Relaxed structures from a DFT study of TaCl5 adsorbed on Si(111), with one H on each top Si atom

They can include metastable forms and reference structures, such as a clean host or a free molecule. Learned potentials proposed many of the starting structures, and made any amorphous part.

A slab (Cl5H18Si54Ta), relaxed in r2SCAN+rVV10 with the first 27 atoms held:
78
Lattice="11.531 0 0 -5.7655 9.9862 0 0 0 31" pbc="T T F"
H 1.922 1.11 5
H 5.766 1.11 5
H 9.609 1.11 5
H 0 4.438 5
H 3.844 4.438 5
H 7.687 4.438 5
H -1.922 7.767 5
H 1.922 7.767 5
H 5.766 7.767 5
Si 1.922 1.11 6.496
Si 5.766 1.11 6.496
Si 9.609 1.11 6.496
Si 0 4.438 6.496
Si 3.844 4.438 6.496
Si 7.687 4.438 6.496
Si -1.922 7.767 6.496
Si 1.922 7.767 6.496
Si 5.766 7.767 6.496
Si 0 0 7.28
Si 3.844 0 7.28
Si 7.687 0 7.28
Si -1.922 3.329 7.28
Si 1.922 3.329 7.28
Si 5.766 3.329 7.28
Si -3.844 6.657 7.28
Si 0 6.657 7.28
Si 3.844 6.657 7.28
Si -0.001 0.005 9.624
Si 3.846 0.004 9.622
Si 7.689 0.008 9.624
Si -1.924 3.331 9.636
Si 1.921 3.326 9.629
Si 5.767 3.331 9.636
Si -0.002 6.647 9.628
Si 3.846 6.649 9.629
Si -3.844 6.656 9.634
Si -0.001 2.221 10.422
Si 3.845 2.22 10.418
Si 7.688 2.224 10.438
Si -1.925 5.547 10.439
Si 1.923 5.543 10.418
Si 5.769 5.547 10.438
Si -3.843 8.882 10.398
Si 0.005 8.871 10.382
Si 3.842 8.872 10.389
Si -3.843 8.89 12.739
Si 0.011 8.867 12.714
Si 3.838 8.867 12.726
Si -0.003 2.219 12.776
Si 3.846 2.218 12.769
Si 7.688 2.203 12.805
Si 1.923 5.542 12.77
Si -1.911 5.561 12.807
Si 5.755 5.561 12.806
Si 1.923 1.111 13.528
Si 5.754 1.076 13.512
Si 9.619 1.079 13.522
Si 7.687 4.44 13.531
Si -1.916 7.803 13.506
Si 1.923 7.766 13.512
Si 5.767 7.8 13.514
Si 0.008 4.434 13.553
Si 3.838 4.431 13.552
H 5.729 0.977 14.996
H 9.633 0.99 15.009
H 1.927 1.092 15.023
H 0.031 4.437 15.047
H 3.818 4.421 15.045
H 1.918 7.792 15.007
H -1.89 7.9 14.99
H 5.757 7.884 15.001
H 7.683 4.447 15.065
Cl 6.161 2.751 17.001
Cl 9.388 2.937 16.959
Cl 5.986 5.95 16.98
Cl -2.317 6.134 17.008
Ta 7.688 4.441 17.398
Cl 7.695 4.434 19.639

A slab (Cl5H18Si54Ta), relaxed in r2SCAN+rVV10 with the first 27 atoms held:
78
Lattice="11.531 0 0 -5.7655 9.9862 0 0 0 31" pbc="T T F"
H 1.922 1.11 5
H 5.766 1.11 5
H 9.609 1.11 5
H 0 4.438 5
H 3.844 4.438 5
H 7.687 4.438 5
H -1.922 7.767 5
H 1.922 7.767 5
H 5.766 7.767 5
Si 1.922 1.11 6.496
Si 5.766 1.11 6.496
Si 9.609 1.11 6.496
Si 0 4.438 6.496
Si 3.844 4.438 6.496
Si 7.687 4.438 6.496
Si -1.922 7.767 6.496
Si 1.922 7.767 6.496
Si 5.766 7.767 6.496
Si 0 0 7.28
Si 3.844 0 7.28
Si 7.687 0 7.28
Si -1.922 3.329 7.28
Si 1.922 3.329 7.28
Si 5.766 3.329 7.28
Si -3.844 6.657 7.28
Si 0 6.657 7.28
Si 3.844 6.657 7.28
Si 0 0.001 9.63
Si 3.845 0.001 9.63
Si -1.92 3.329 9.629
Si 1.922 3.327 9.632
Si 5.764 3.329 9.629
Si -3.843 6.657 9.626
Si 0.001 6.656 9.628
Si 3.844 6.656 9.628
Si 1.922 9.985 9.628
Si 0 2.219 10.425
Si 3.845 2.219 10.425
Si 7.688 2.22 10.41
Si -1.922 5.548 10.413
Si 1.923 5.547 10.416
Si 5.768 5.548 10.413
Si -3.843 8.875 10.411
Si 0.001 8.874 10.414
Si 3.844 8.874 10.414
Si -0.003 2.22 12.782
Si 3.848 2.22 12.782
Si 7.688 2.22 12.758
Si -1.923 5.549 12.763
Si 1.923 5.547 12.767
Si 5.769 5.549 12.763
Si -3.843 8.871 12.761
Si 0.002 8.872 12.765
Si 3.844 8.872 12.764
Si 1.923 1.101 13.523
Si 5.776 1.104 13.526
Si 9.602 1.104 13.526
Si -0.002 4.445 13.529
Si 3.848 4.445 13.529
Si 7.689 4.437 13.527
Si -1.92 7.767 13.529
Si 1.923 7.765 13.532
Si 5.767 7.767 13.529
H 1.924 1.066 15.018
H 5.805 1.091 15.02
H 9.573 1.09 15.02
H 7.689 4.433 15.023
H -0.014 4.471 15.023
H 3.861 4.47 15.023
H -1.923 7.768 15.025
H 1.924 7.766 15.027
H 5.769 7.769 15.025
Cl -0.103 2.261 17.078
Cl 3.944 2.26 17.077
Cl 1.921 4.75 17.392
Ta 1.921 2.532 18.078
Cl 1.92 0.277 18.616
Cl 1.921 3.13 20.253
